Relaxed structures from a DFT study of Mn on Ga's site at the Ga core of the 90° Shockley partial in GaAs (F-43m)

They can include metastable forms and reference structures, such as a clean host or a free molecule. Learned potentials proposed many of the starting structures, and made any amorphous part.

The defect in the dipole's cell (As288Ga287Mn, charge +1, net moment 5 μB), relaxed in r2SCAN:
576
Lattice="19.6274 -19.6999 0.0151 21.968 19.6999 -0.0305 0 0 16.0337" pbc="T T T"
As 20.443 -16.824 0.018
Ga 22.731 -15.989 0.022
As 15.682 -13.535 0.014
As 22.626 -13.535 0.012
Ga 18.003 -12.711 0.015
Ga 24.903 -12.669 0.005
As 10.982 -10.259 0.024
As 17.971 -10.252 0.008
Ga 20.289 -9.433 0.005
As 20.324 -6.975 0
Ga 29.507 -6.194 0.014
Ga 8.632 -6.097 0.021
Ga 22.64 -6.149 -0.003
As 29.564 -3.738 0.007
As 8.579 -3.619 0.025
Ga 3.831 -2.867 0.023
Ga 1.129 0.42 0.031
As 35.448 2.824 0.005
As 7.632 2.921 -0.003
Ga 23.456 3.709 -0.014
Ga 37.761 3.708 -0.008
As 16.674 6.146 -0.009
As 30.599 6.102 0.03
As 23.575 6.164 -0.007
Ga 18.975 6.967 -0.011
Ga 25.908 6.98 -0.001
Ga 32.937 6.952 0.001
As 12.137 9.421 -0.016
As 19.013 9.421 -0.003
As 25.954 9.445 -0.002
Ga 14.434 10.211 0.02
Ga 21.313 10.255 -0.009
Ga 28.283 10.271 0.012
As 21.285 12.714 -0.01
As 28.274 12.744 -0.002
Ga 16.694 13.465 -0.012
Ga 23.59 13.541 -0.011
As 23.491 15.998 -0.017
Ga 18.857 16.798 -0.019
As 3.483 -0.414 0.098
Ga 8.059 0.485 0.096
Ga 30.582 3.617 0.083
As 14.408 12.649 0.065
Ga 31.876 -3.014 0.213
As 32.433 -0.625 0.724
As 34.728 -0.617 1.742
Ga 11.096 0.686 1.846
As 12.256 -3.613 1.901
As 28.787 -0.473 1.942
As 14.943 -0.366 1.911
Ga 24.309 0.428 1.923
As 16.989 -16.818 2.015
Ga 19.293 -15.985 2.021
As 19.173 -13.534 2.015
As 26.045 -13.489 1.997
Ga 14.472 -12.75 2.019
Ga 21.476 -12.712 2.014
As 14.468 -10.269 2.012
As 21.44 -10.258 2.006
As 28.306 -10.24 1.989
Ga 30.618 -9.498 1.998
Ga 9.815 -9.404 2.032
Ga 16.802 -9.438 2.013
Ga 23.74 -9.428 2.006
As 30.608 -7.073 2.004
As 16.842 -6.97 2.012
As 23.769 -6.977 2
As 9.831 -6.911 2.025
Ga 19.177 -6.154 2.005
Ga 26.072 -6.167 1.997
Ga 12.182 -6.092 1.962
As 5.054 -3.66 2.032
As 19.299 -3.694 2.003
As 26.165 -3.712 1.991
Ga 35.111 -3.036 2.007
Ga 21.635 -2.86 1.991
Ga 28.469 -2.929 2.008
Ga 14.67 -2.806 1.981
As 21.949 -0.411 1.969
Ga 17.311 0.403 1.957
Ga 39.284 0.43 1.974
As 4.249 2.876 2.01
As 17.66 2.853 1.976
As 24.622 2.873 1.978
As 10.905 3.07 1.963
Ga 34.156 3.57 2.009
Ga 19.978 3.687 1.982
Ga 26.998 3.669 1.992
Ga 6.491 3.778 1.993
Ga 13.242 3.793 1.957
As 20.108 6.144 1.992
As 27.081 6.138 1.997
As 34.101 6.07 1.997
As 13.253 6.22 1.997
Ga 29.431 6.938 2.04
Ga 8.697 7.034 1.953
Ga 15.563 6.973 1.998
Ga 22.421 6.982 1.994
As 15.577 9.411 2.019
As 22.47 9.442 1.997
As 29.461 9.426 2.016
Ga 17.868 10.234 2.002
Ga 24.787 10.271 1.999
As 17.835 12.683 2.003
As 24.773 12.735 1.996
Ga 20.121 13.52 1.994
Ga 27.094 13.573 2.003
As 20.015 15.975 1.984
Ga 22.296 16.814 1.983
As 21.975 19.271 1.989
Ga 32.894 -6.299 2.111
Ga 7.381 -2.789 2.061
Ga 4.699 0.436 2.069
As 31.706 2.771 2.136
As 32.858 -3.869 2.237
As 7.127 -0.321 2.212
Ga 31.032 0.398 2.45
Ga 11.143 -2.846 3.946
As 11.748 -0.435 3.873
As 38.087 -0.431 3.917
Ga 27.638 0.407 3.895
Ga 35.701 0.414 3.88
As 20.446 -16.826 4.022
Ga 22.734 -15.991 4.033
As 15.678 -13.548 4.018
As 22.62 -13.542 4.019
Ga 18.001 -12.722 4.017
Ga 24.905 -12.71 4.018
As 10.981 -10.271 4.03
As 17.973 -10.264 4.011
As 24.865 -10.267 4.009
Ga 27.157 -9.465 3.999
Ga 13.307 -9.406 4.012
Ga 20.291 -9.441 4.01
As 20.328 -6.985 4.003
As 27.158 -7.034 4.001
As 13.33 -6.92 3.997
Ga 29.469 -6.328 4.007
Ga 22.64 -6.152 4.001
Ga 15.683 -6.12 4.013
Ga 8.668 -6.034 4.037
As 29.462 -3.914 3.996
As 36.244 -3.768 4.029
As 15.775 -3.652 4.015
As 22.757 -3.697 3.991
As 8.678 -3.525 4.05
Ga 3.802 -2.876 4.023
Ga 18.148 -2.851 4
Ga 25.07 -2.872 3.989
As 3.48 -0.418 4.018
As 18.423 -0.4 3.997
As 25.337 -0.42 3.96
Ga 1.149 0.422 3.994
Ga 14.075 0.414 4.025
Ga 20.801 0.419 3.978
As 28.141 2.829 4.018
As 14.271 2.878 3.97
As 21.122 2.867 3.981
As 35.419 2.855 3.996
As 7.556 3.01 4.024
Ga 16.576 3.687 3.989
Ga 23.462 3.698 3.981
Ga 37.758 3.696 3.981
Ga 9.806 3.879 4.022
As 16.672 6.139 4.004
As 23.582 6.16 3.992
As 9.83 6.289 3.968
Ga 32.939 6.936 4.01
Ga 12.137 7.027 4.002
Ga 18.974 6.961 3.997
Ga 25.915 6.981 3.997
As 19.01 9.413 4.001
As 12.131 9.452 4.005
As 25.964 9.451 4
Ga 14.442 10.197 4.032
Ga 21.309 10.25 4.001
Ga 28.296 10.288 4.012
As 21.278 12.706 3.998
As 28.303 12.773 4.005
Ga 16.694 13.481 4.015
Ga 23.581 13.532 3.996
As 23.471 15.988 3.989
Ga 18.86 16.816 3.98
Ga 30.565 3.608 4.131
As 30.592 6.094 4.072
As 14.427 12.625 4.074
Ga 31.671 -3.04 4.24
Ga 8.076 0.63 4.348
As 31.153 -0.637 4.768
Ga 10.273 0.625 5.468
As 28.847 -0.618 5.755
As 34.786 -0.481 5.929
Ga 39.265 0.418 5.93
As 10.935 2.95 5.943
As 16.964 -16.829 6.019
Ga 19.276 -16 6.025
As 19.163 -13.546 6.023
As 26.036 -13.492 6.039
Ga 14.511 -12.712 6.023
Ga 21.468 -12.722 6.024
As 21.432 -10.268 6.017
As 14.488 -10.245 6.012
As 28.303 -10.233 6.01
Ga 30.611 -9.475 6.027
Ga 9.816 -9.409 6.034
Ga 16.819 -9.432 6.013
Ga 23.731 -9.438 6.011
As 16.857 -6.972 6.001
As 23.756 -6.99 6.007
As 30.606 -7.046 6.034
As 9.828 -6.918 6.038
Ga 19.188 -6.152 6.003
Ga 26.058 -6.194 6.006
Ga 12.176 -6.079 6.02
As 5 -3.707 6.025
As 19.312 -3.696 5.988
As 26.126 -3.75 6.003
As 12.23 -3.591 6.028
Ga 28.425 -3.022 5.98
Ga 21.645 -2.861 5.994
Ga 35.086 -2.944 6.017
Ga 7.3 -2.822 6.038
Ga 14.643 -2.796 6.042
As 21.948 -0.412 5.975
Ga 17.316 0.415 6.044
Ga 24.277 0.439 5.974
As 4.224 2.877 6.031
As 17.685 2.861 5.998
As 24.602 2.882 5.994
Ga 13.227 3.738 5.984
Ga 20.003 3.687 5.991
Ga 26.963 3.696 5.993
Ga 34.236 3.685 6.039
Ga 6.477 3.769 6.05
As 20.115 6.145 6
As 34.155 6.147 6.013
As 13.254 6.179 5.99
As 27.068 6.156 6.009
Ga 8.691 7.037 5.99
Ga 15.556 6.965 6.012
Ga 22.427 6.974 5.998
Ga 29.414 6.965 6.048
As 15.576 9.405 6.034
As 22.466 9.432 6.003
As 29.453 9.442 6.024
Ga 17.871 10.223 6.007
Ga 24.782 10.252 6.004
As 17.845 12.668 6.007
As 24.752 12.712 6.001
Ga 20.123 13.529 6
Ga 27.067 13.537 6.004
As 20.016 15.987 5.989
Ga 22.299 16.824 5.992
As 21.997 19.285 5.968
Ga 32.903 -6.287 6.088
As 6.745 -0.409 6.122
Ga 4.469 0.416 6.075
As 32.872 -3.854 6.169
As 14.922 -0.341 6.172
As 31.907 2.822 6.151
Ga 32.555 0.442 6.458
As 10.168 -0.403 7.714
Ga 10.817 -2.796 7.933
As 25.488 -0.415 7.919
Ga 27.885 0.42 7.888
Ga 35.942 0.389 7.885
As 20.428 -16.828 8.036
Ga 22.713 -15.992 8.041
As 15.683 -13.539 8.031
As 22.619 -13.537 8.032
Ga 18.005 -12.717 8.03
Ga 24.896 -12.67 8.028
As 10.981 -10.262 8.042
As 17.974 -10.259 8.021
As 24.876 -10.227 8.02
Ga 13.316 -9.43 8.019
Ga 20.291 -9.435 8.02
Ga 27.175 -9.415 8.01
As 13.36 -6.957 7.999
As 20.327 -6.976 8.012
As 27.199 -6.972 8.015
Ga 15.708 -6.152 8.008
Ga 29.506 -6.191 8.03
Ga 8.595 -6.13 8.041
Ga 22.641 -6.148 8.011
As 36.237 -3.792 8.004
As 8.505 -3.671 8.046
As 15.835 -3.696 7.994
As 22.762 -3.687 8.002
As 29.564 -3.735 8.024
Ga 3.812 -2.871 8.042
Ga 18.193 -2.873 8
Ga 25.079 -2.857 8
As 18.535 -0.428 7.983
As 38.245 -0.436 7.973
Ga 20.851 0.422 7.978
As 35.449 2.823 8.022
As 7.625 2.883 8.017
As 21.133 2.871 7.999
As 28.175 2.858 7.977
As 14.357 3.007 8.004
Ga 23.463 3.708 8.001
Ga 37.762 3.705 8.009
Ga 9.861 3.793 7.957
Ga 16.642 3.754 8.005
As 30.597 6.101 8.047
As 9.835 6.223 7.973
As 16.709 6.188 8.015
As 23.576 6.162 8.008
Ga 32.937 6.95 8.018
Ga 12.135 6.993 7.993
Ga 19.003 6.993 8.008
Ga 25.906 6.973 8.015
As 12.133 9.421 8.001
As 19.024 9.438 8.015
As 25.945 9.434 8.015
Ga 14.432 10.211 8.038
Ga 21.321 10.264 8.008
Ga 28.271 10.253 8.029
As 21.284 12.719 8.007
As 28.247 12.718 8.016
Ga 16.694 13.466 8.005
Ga 23.587 13.54 8.007
As 23.478 15.996 8.001
Ga 18.86 16.799 7.999
As 3.453 -0.42 8.115
Ga 1.112 0.415 8.051
Ga 7.885 0.402 8.113
Ga 30.58 3.616 8.099
As 14.409 12.649 8.081
Ga 31.877 -3.013 8.229
Ga 13.876 0.626 8.248
As 32.435 -0.624 8.741
Ga 11.649 0.624 9.329
As 34.73 -0.616 9.759
As 12.25 -3.576 9.879
Ga 24.322 0.43 9.937
As 10.972 2.944 9.926
As 16.987 -16.82 10.036
Ga 19.29 -15.987 10.043
As 19.172 -13.536 10.035
As 26.042 -13.501 10.013
Ga 14.473 -12.753 10.036
Ga 21.474 -12.712 10.034
As 14.47 -10.273 10.029
As 21.439 -10.258 10.025
As 28.302 -10.239 10.005
Ga 30.613 -9.494 10.012
Ga 9.818 -9.399 10.049
Ga 16.806 -9.447 10.026
Ga 23.737 -9.424 10.024
As 30.607 -7.069 10.019
As 16.85 -6.983 10.02
As 23.767 -6.973 10.018
As 9.834 -6.906 10.036
Ga 19.182 -6.158 10.018
Ga 26.07 -6.162 10.015
Ga 12.183 -6.062 9.966
As 19.312 -3.698 10.014
As 26.162 -3.707 10.008
Ga 35.112 -3.035 10.024
Ga 21.645 -2.858 10.005
Ga 28.467 -2.927 10.024
Ga 14.696 -2.819 9.976
As 28.781 -0.47 9.958
As 15.223 -0.408 9.997
As 21.971 -0.409 9.979
Ga 17.509 0.411 10.012
Ga 39.291 0.429 10.001
As 4.234 2.871 10.027
As 17.714 2.869 10.006
As 24.626 2.876 9.997
Ga 34.155 3.569 10.027
Ga 20.016 3.7 10.009
Ga 27 3.67 10.01
Ga 6.482 3.758 9.986
Ga 13.216 3.831 9.985
As 27.083 6.139 10.015
As 34.1 6.069 10.014
As 13.271 6.248 10.011
As 20.125 6.154 10.012
Ga 8.691 7.035 9.963
Ga 15.577 6.991 10.02
Ga 22.432 6.987 10.014
As 15.584 9.426 10.037
As 22.472 9.445 10.015
As 29.462 9.427 10.033
Ga 17.875 10.244 10.021
Ga 24.787 10.269 10.018
As 17.838 12.691 10.022
As 24.765 12.73 10.015
Ga 20.124 13.525 10.014
Ga 27.082 13.562 10.023
As 20.016 15.979 10.004
Ga 22.297 16.816 10.006
As 21.985 19.274 10.026
Ga 32.894 -6.298 10.128
As 5.03 -3.676 10.051
Ga 7.348 -2.805 10.092
Ga 4.646 0.426 10.106
Ga 29.432 6.94 10.058
As 31.704 2.772 10.153
As 32.858 -3.868 10.254
As 7.024 -0.351 10.252
Ga 31.028 0.398 10.465
As 11.799 -0.37 11.637
Ga 11.198 -2.756 11.938
As 38.086 -0.431 11.939
Ga 27.637 0.408 11.916
Ga 35.7 0.414 11.899
Ga 9.845 3.843 11.93
As 20.448 -16.826 12.047
Ga 22.735 -15.993 12.049
As 15.678 -13.547 12.036
As 22.62 -13.543 12.039
Ga 18 -12.72 12.036
Ga 24.906 -12.711 12.028
As 10.983 -10.268 12.046
As 17.972 -10.263 12.031
As 24.864 -10.267 12.025
Ga 27.157 -9.464 12.014
Ga 13.307 -9.4 12.023
Ga 20.29 -9.44 12.028
As 20.327 -6.983 12.022
As 27.157 -7.033 12.019
As 13.333 -6.912 11.999
Ga 29.467 -6.327 12.024
Ga 15.692 -6.134 12.018
Ga 22.638 -6.149 12.02
Ga 8.681 -6.015 12.046
As 29.459 -3.913 12.013
As 36.244 -3.766 12.048
As 15.8 -3.676 12.008
As 22.756 -3.693 12.012
As 8.714 -3.504 12.049
Ga 3.806 -2.877 12.05
Ga 18.172 -2.859 12.013
Ga 25.069 -2.868 12.01
As 25.334 -0.416 11.984
Ga 1.161 0.422 12.043
Ga 14.11 0.382 11.99
Ga 20.874 0.42 12.016
As 28.141 2.83 12.038
As 14.284 2.867 11.963
As 21.14 2.872 12.013
As 35.418 2.855 12.015
As 7.577 3.001 12.014
Ga 16.576 3.685 12.002
Ga 23.473 3.704 12.007
Ga 37.758 3.696 12.001
As 16.68 6.14 12.019
As 23.589 6.165 12.014
As 9.841 6.264 11.956
Ga 32.939 6.939 12.027
Ga 12.135 7.04 12.004
Ga 18.979 6.963 12.014
Ga 25.921 6.987 12.017
As 19.014 9.416 12.019
As 12.128 9.462 12.018
As 25.969 9.457 12.018
Ga 14.442 10.201 12.048
Ga 21.312 10.253 12.019
Ga 28.301 10.297 12.029
As 21.281 12.709 12.018
As 28.313 12.782 12.019
Ga 16.694 13.484 12.033
Ga 23.583 13.534 12.017
As 23.474 15.99 12.012
Ga 18.86 16.817 12
As 3.496 -0.417 12.087
As 18.534 -0.416 12.051
Ga 30.564 3.61 12.149
As 30.593 6.096 12.091
As 14.427 12.629 12.092
Ga 31.67 -3.04 12.257
Ga 8.073 0.615 12.316
As 31.15 -0.636 12.784
Ga 10.361 0.701 13.254
As 28.845 -0.619 13.774
As 34.781 -0.481 13.945
As 10.946 2.993 13.914
As 16.966 -16.826 14.039
Ga 19.278 -15.996 14.046
As 19.163 -13.542 14.043
As 26.047 -13.489 14.047
Ga 14.509 -12.707 14.04
Ga 21.469 -12.72 14.042
As 21.431 -10.266 14.035
As 14.486 -10.24 14.026
As 28.308 -10.242 14.018
Ga 30.612 -9.474 14.043
Ga 16.817 -9.427 14.032
Ga 23.731 -9.438 14.027
As 16.854 -6.967 14.022
As 23.754 -6.989 14.025
As 9.84 -6.905 14.047
Ga 19.186 -6.153 14.024
Ga 26.057 -6.195 14.024
Ga 12.188 -6.066 14.022
As 5.033 -3.691 14.043
As 19.311 -3.698 14.017
As 26.124 -3.75 14.022
As 12.261 -3.58 14.015
Ga 28.424 -3.023 13.998
Ga 21.645 -2.861 14.019
Ga 35.084 -2.944 14.034
Ga 7.353 -2.828 14.045
Ga 14.679 -2.808 14.022
As 21.963 -0.414 14.028
Ga 17.34 0.406 14.038
Ga 24.287 0.44 14.01
Ga 39.261 0.42 13.953
As 4.247 2.881 14.045
As 17.668 2.856 14.017
As 24.607 2.884 14.02
Ga 19.989 3.686 14.014
Ga 26.966 3.699 14.015
Ga 6.497 3.776 14.031
Ga 13.246 3.756 13.971
As 20.113 6.144 14.019
As 34.155 6.149 14.03
As 13.255 6.194 13.988
As 27.072 6.16 14.029
Ga 8.706 7.024 13.98
Ga 15.557 6.969 14.022
Ga 22.427 6.977 14.017
As 15.578 9.408 14.049
As 22.47 9.436 14.021
As 29.458 9.449 14.041
Ga 17.872 10.223 14.023
Ga 24.787 10.26 14.022
As 17.846 12.669 14.025
As 24.765 12.721 14.019
Ga 20.124 13.529 14.019
Ga 27.084 13.551 14.02
As 20.017 15.987 14.009
Ga 22.301 16.825 14.013
As 21.991 19.284 13.998
Ga 9.82 -9.4 14.051
As 30.606 -7.046 14.052
Ga 32.902 -6.287 14.106
As 14.976 -0.374 14.1
Ga 4.551 0.428 14.125
Ga 34.235 3.687 14.056
Ga 29.417 6.97 14.067
As 32.87 -3.854 14.186
As 6.876 -0.401 14.185
As 31.907 2.823 14.168
Ga 32.552 0.442 14.474
As 10.686 -0.312 15.709
As 25.494 -0.418 15.948
Ga 27.89 0.419 15.91
Ga 35.935 0.39 15.9
Ga 9.856 3.822 15.926
As 24.879 -10.228 16.033
Ga 13.316 -9.424 16.035
Ga 27.18 -9.424 16.022
As 13.357 -6.951 16.012
As 27.201 -6.979 16.029
Ga 15.704 -6.14 16.031
As 36.234 -3.794 16.021
As 15.817 -3.683 16.023
As 22.76 -3.69 16.026
Ga 18.176 -2.872 16.023
Ga 25.079 -2.859 16.021
Ga 10.931 -2.789 15.976
As 18.485 -0.426 16.022
As 38.233 -0.438 15.987
Ga 20.816 0.42 16.013
Mn 13.54 0.467 15.979
As 14.253 2.887 15.992
As 21.12 2.868 16.019
As 28.178 2.857 15.996
Ga 16.545 3.697 16.011
As 9.845 6.243 15.984
Ga 12.15 6.994 16.002
